Relaxed point defects in ScHo2Ru2Si3 (Cmcm)

Each is one defect in a periodic cell, named by the atoms that it adds and removes. Nearby atoms may have rearranged, and its site needn't be the most stable one. Unless it was free, the lattice is the bulk crystal's, which may come from another functional.

One Ho vacancy (Ho19Ru20Sc10Si30), relaxed in r2SCAN:
79
Lattice="0 -10.5767 0 -10.3282 5.2884 0 0 0 -13.3771" pbc="T T T"
Si 0 -9.363 -12.832
Si -6.227 -3.975 -12.796
Si -2.034 -4.015 -12.821
Si -8.294 1.273 -12.821
Si -4.101 1.313 -12.796
Ru -2.022 -8.286 -12.27
Ru -8.306 -2.997 -12.27
Ru -4.12 -3.033 -12.271
Ru 0 -2.96 -12.291
Ru -6.208 2.256 -12.271
Ho -8.262 -6.077 -11.824
Ho -4.162 -6.084 -11.821
Ho -6.166 -0.796 -11.821
Ho -2.066 -0.788 -11.824
Sc 0 -8.924 -10.086
Sc -2.071 -3.722 -10.054
Sc -8.257 1.566 -10.054
Si -6.221 -7.154 -10.023
Si -2.125 -7.184 -10.046
Sc -6.145 -3.702 -10.011
Si -8.203 -1.896 -10.046
Si -4.107 -1.865 -10.023
Si 0 -1.917 -10.033
Sc -4.183 1.586 -10.011
Ho 0 -6.086 -8.301
Ho -8.278 -6.086 -8.236
Ho -4.133 -6.085 -8.24
Ho -6.196 -0.797 -8.24
Ho -2.05 -0.797 -8.236
Ru -2.069 -8.31 -7.797
Ru -8.259 -3.022 -7.797
Ru -4.134 -3.027 -7.785
Ru 0 -3.04 -7.796
Ru -6.195 2.261 -7.785
Si 0 -9.306 -7.274
Si -2.067 -4.036 -7.254
Si -8.261 1.253 -7.254
Si -6.198 -4.033 -7.235
Si -4.13 1.256 -7.235
Si -6.201 -6.548 -6.13
Si -2.063 -6.548 -6.135
Si -8.265 -1.26 -6.135
Si -4.127 -1.259 -6.13
Si 0 -1.274 -6.123
Ru -4.133 -7.55 -5.588
Ru 0 -7.548 -5.602
Ru -6.195 -2.261 -5.588
Ru -2.064 -2.268 -5.586
Ru -8.264 3.02 -5.586
Ho -8.275 -4.482 -5.141
Ho -4.128 -4.497 -5.136
Ho 0 -4.505 -5.145
Ho -6.201 0.791 -5.136
Ho -2.054 0.807 -5.141
Si 0 -8.659 -3.342
Sc -6.199 -6.893 -3.344
Sc -2.089 -6.868 -3.327
Si -6.2 -3.414 -3.344
Si -2.061 -3.439 -3.335
Sc -8.239 -1.58 -3.327
Sc -4.129 -1.604 -3.344
Sc 0 -1.626 -3.333
Si -8.267 1.849 -3.335
Si -4.128 1.874 -3.344
Ho -8.255 -4.501 -1.558
Ho -2.073 0.788 -1.558
Ho -4.136 -4.478 -1.528
Ho 0 -4.525 -1.479
Ho -6.192 0.81 -1.528
Ru 0 -7.584 -1.064
Ru -4.119 -7.53 -1.104
Ru -6.209 -2.241 -1.104
Ru -2.066 -2.244 -1.113
Ru -8.263 3.045 -1.113
Si -6.197 -6.554 -0.562
Si -4.131 -1.265 -0.562
Si 0 -1.236 -0.551
Si -2.028 -6.522 -0.517
Si -8.3 -1.234 -0.517

One Sc vacancy (Ho20Ru20Sc9Si30), relaxed in r2SCAN:
79
Lattice="0 -10.5767 0 -10.3282 5.2884 0 0 0 -13.3771" pbc="T T T"
Si -6.164 -4.054 -12.839
Si -2.057 -4.04 -12.808
Si -8.271 1.249 -12.808
Si -4.164 1.234 -12.839
Si 0 -9.23 -12.701
Ru -2.117 -8.301 -12.329
Ru -8.212 -3.013 -12.329
Ru -4.114 -3.026 -12.262
Ru 0 -3.047 -12.279
Ru -6.215 2.262 -12.262
Ho 0 -6.192 -11.789
Ho -4.081 -6.12 -11.822
Ho -8.314 -6.025 -11.8
Ho -6.247 -0.831 -11.822
Ho -2.014 -0.737 -11.8
Si -1.967 -7.594 -10.033
Si -6.2 -7.028 -10.033
Sc -6 -3.752 -10.033
Sc -2.171 -3.615 -10.033
Si -8.361 -2.306 -10.033
Si 0 -2.016 -10.033
Si -4.128 -1.739 -10.033
Sc -4.328 1.536 -10.033
Sc -8.157 1.673 -10.033
Ho 0 -6.192 -8.277
Ho -8.314 -6.025 -8.266
Ho -2.014 -0.737 -8.266
Ho -4.081 -6.12 -8.243
Ho -6.247 -0.831 -8.243
Ru -4.114 -3.026 -7.804
Ru 0 -3.047 -7.787
Ru -6.215 2.262 -7.804
Ru -2.117 -8.301 -7.737
Ru -8.212 -3.013 -7.737
Si 0 -9.23 -7.365
Si -2.057 -4.04 -7.257
Si -8.271 1.249 -7.257
Si -6.164 -4.054 -7.227
Si -4.164 1.234 -7.227
Si -6.203 -6.539 -6.15
Si -4.125 -1.25 -6.15
Si -2.069 -6.544 -6.104
Si -8.259 -1.255 -6.104
Si 0 -1.292 -6.137
Ru -4.145 -7.554 -5.579
Ru 0 -7.555 -5.594
Ru -6.183 -2.265 -5.579
Ru -2.063 -2.265 -5.598
Ru -8.265 3.024 -5.598
Ho -8.277 -4.499 -5.146
Ho -4.119 -4.496 -5.141
Ho 0 -4.501 -5.143
Ho -6.21 0.793 -5.141
Ho -2.051 0.79 -5.146
Si 0 -8.708 -3.344
Sc -6.186 -6.88 -3.344
Sc -2.087 -6.909 -3.344
Si -6.19 -3.444 -3.344
Si -2.062 -3.403 -3.344
Sc -8.241 -1.62 -3.344
Sc -4.142 -1.591 -3.344
Sc 0 -1.594 -3.344
Si -4.138 1.844 -3.344
Si -8.266 1.885 -3.344
Ho -8.277 -4.499 -1.542
Ho -4.119 -4.496 -1.548
Ho 0 -4.501 -1.545
Ho -6.21 0.793 -1.548
Ho -2.051 0.79 -1.542
Ru -4.145 -7.554 -1.109
Ru 0 -7.555 -1.094
Ru -6.183 -2.265 -1.109
Ru -2.063 -2.265 -1.09
Ru -8.265 3.024 -1.09
Si -2.069 -6.544 -0.585
Si -8.259 -1.255 -0.585
Si 0 -1.292 -0.551
Si -6.203 -6.539 -0.538
Si -4.125 -1.25 -0.538

One Ru vacancy (Ho20Ru19Sc10Si30), relaxed in r2SCAN:
79
Lattice="0 -10.5767 0 -10.3282 5.2884 0 0 0 -13.3771" pbc="T T T"
Si 0 -9.312 -12.831
Si -6.197 -4.024 -12.82
Si -2.064 -4.03 -12.816
Si -8.264 1.258 -12.816
Si -4.131 1.264 -12.82
Ru -2.066 -8.312 -12.281
Ru -8.263 -3.024 -12.281
Ru -4.128 -3.03 -12.272
Ru 0 -3.027 -12.273
Ru -6.2 2.258 -12.272
Ho -8.258 -6.079 -11.831
Ho -4.135 -6.082 -11.828
Ho 0 -6.079 -11.817
Ho -6.193 -0.794 -11.828
Ho -2.07 -0.791 -11.831
Sc 0 -8.984 -10.048
Si -6.197 -7.154 -10.03
Si -2.071 -7.162 -10.041
Sc -6.187 -3.696 -10.038
Sc -2.062 -3.683 -10.032
Si -8.257 -1.873 -10.041
Si -4.131 -1.865 -10.03
Si 0 -1.857 -10.036
Sc -8.267 1.606 -10.032
Sc -4.141 1.593 -10.038
Ho -8.264 -6.094 -8.23
Ho -4.126 -6.094 -8.234
Ho 0 -6.129 -8.181
Ho -6.202 -0.806 -8.234
Ho -2.064 -0.805 -8.23
Ru -2.088 -8.333 -7.819
Ru -8.24 -3.045 -7.819
Ru -4.127 -3.02 -7.782
Ru 0 -2.989 -7.775
Ru -6.201 2.269 -7.782
Si 0 -9.199 -7.274
Si -2.053 -4.025 -7.251
Si -8.275 1.263 -7.251
Si -6.177 -4.055 -7.244
Si -4.152 1.233 -7.244
Si -6.184 -6.558 -6.12
Si -2.03 -6.56 -6.144
Si -8.299 -1.272 -6.144
Si -4.144 -1.269 -6.12
Si 0 -1.249 -6.089
Ru -4.09 -7.568 -5.601
Ru -6.238 -2.28 -5.601
Ru -2.07 -2.259 -5.579
Ru -8.258 3.03 -5.579
Ho -8.309 -4.469 -5.147
Ho -4.111 -4.505 -5.143
Ho 0 -4.508 -5.125
Ho -6.218 0.784 -5.143
Ho -2.019 0.82 -5.147
Si -6.177 -3.46 -3.36
Si -4.151 1.828 -3.36
Si 0 -8.746 -3.263
Sc -6.193 -6.89 -3.348
Sc -2.143 -6.891 -3.301
Si -2.06 -3.42 -3.337
Sc -8.185 -1.602 -3.301
Sc -4.136 -1.602 -3.348
Sc 0 -1.589 -3.325
Si -8.269 1.869 -3.337
Ho -8.247 -4.502 -1.551
Ho -2.081 0.786 -1.551
Ho -4.134 -4.491 -1.539
Ho 0 -4.505 -1.544
Ho -6.194 0.797 -1.539
Ru -4.12 -7.546 -1.111
Ru 0 -7.524 -1.082
Ru -6.208 -2.258 -1.111
Ru -2.065 -2.262 -1.095
Ru -8.263 3.026 -1.095
Si -6.194 -6.558 -0.558
Si -4.135 -1.269 -0.558
Si 0 -1.258 -0.554
Si -2.064 -6.532 -0.536
Si -8.264 -1.244 -0.536

One Si vacancy (Ho20Ru20Sc10Si29), relaxed in r2SCAN:
79
Lattice="0 -10.5767 0 -10.3282 5.2884 0 0 0 -13.3771" pbc="T T T"
Si 0 -9.346 -12.813
Si -6.201 -4.034 -12.815
Si -2.096 -4.03 -12.808
Si -8.232 1.258 -12.808
Si -4.127 1.254 -12.815
Ru -2.059 -8.336 -12.267
Ru 0 -3.082 -12.344
Ru -8.269 -3.047 -12.267
Ru -4.145 -3.024 -12.286
Ru -6.183 2.264 -12.286
Ho -8.273 -6.107 -11.854
Ho -2.056 -0.818 -11.854
Ho -4.142 -6.073 -11.816
Ho 0 -6.066 -11.83
Ho -6.186 -0.785 -11.816
Sc 0 -8.867 -10.033
Si -6.258 -7.202 -10.033
Si -2.08 -7.113 -10.033
Sc -6.22 -3.677 -10.033
Sc -1.835 -3.659 -10.033
Si -4.07 -1.913 -10.033
Si -8.248 -1.825 -10.033
Sc -8.493 1.629 -10.033
Sc -4.108 1.612 -10.033
Ho -8.273 -6.107 -8.212
Ho -4.142 -6.073 -8.249
Ho 0 -6.066 -8.235
Ho -6.186 -0.785 -8.249
Ho -2.056 -0.818 -8.212
Ru -2.059 -8.336 -7.799
Ru -8.269 -3.047 -7.799
Ru -4.145 -3.024 -7.78
Ru -6.183 2.264 -7.78
Ru 0 -3.082 -7.722
Si 0 -9.346 -7.252
Si -6.201 -4.034 -7.251
Si -2.096 -4.03 -7.258
Si -8.232 1.258 -7.258
Si -4.127 1.254 -7.251
Si -2.064 -6.563 -6.139
Si -6.189 -6.547 -6.135
Si -8.264 -1.275 -6.139
Si -4.139 -1.258 -6.135
Si 0 -1.254 -6.122
Ru -4.128 -7.55 -5.594
Ru 0 -7.557 -5.594
Ru -6.2 -2.262 -5.594
Ru -2.074 -2.256 -5.583
Ru -8.254 3.032 -5.583
Ho 0 -4.485 -5.161
Ho -8.26 -4.494 -5.14
Ho -4.13 -4.499 -5.141
Ho -6.199 0.789 -5.141
Ho -2.069 0.794 -5.14
Si 0 -8.721 -3.344
Sc -6.203 -6.895 -3.344
Sc -2.052 -6.887 -3.344
Si -6.197 -3.418 -3.344
Si -2.067 -3.435 -3.344
Sc -8.276 -1.599 -3.344
Sc -4.125 -1.607 -3.344
Sc 0 -1.603 -3.344
Si -8.261 1.853 -3.344
Si -4.131 1.87 -3.344
Ho -8.26 -4.494 -1.549
Ho -4.13 -4.499 -1.548
Ho 0 -4.485 -1.528
Ho -6.199 0.789 -1.548
Ho -2.069 0.794 -1.549
Ru -4.128 -7.55 -1.095
Ru 0 -7.557 -1.095
Ru -6.2 -2.262 -1.095
Ru -2.074 -2.256 -1.105
Ru -8.254 3.032 -1.105
Si -6.189 -6.547 -0.553
Si -4.139 -1.258 -0.553
Si 0 -1.254 -0.566
Si -2.064 -6.563 -0.549
Si -8.264 -1.275 -0.549
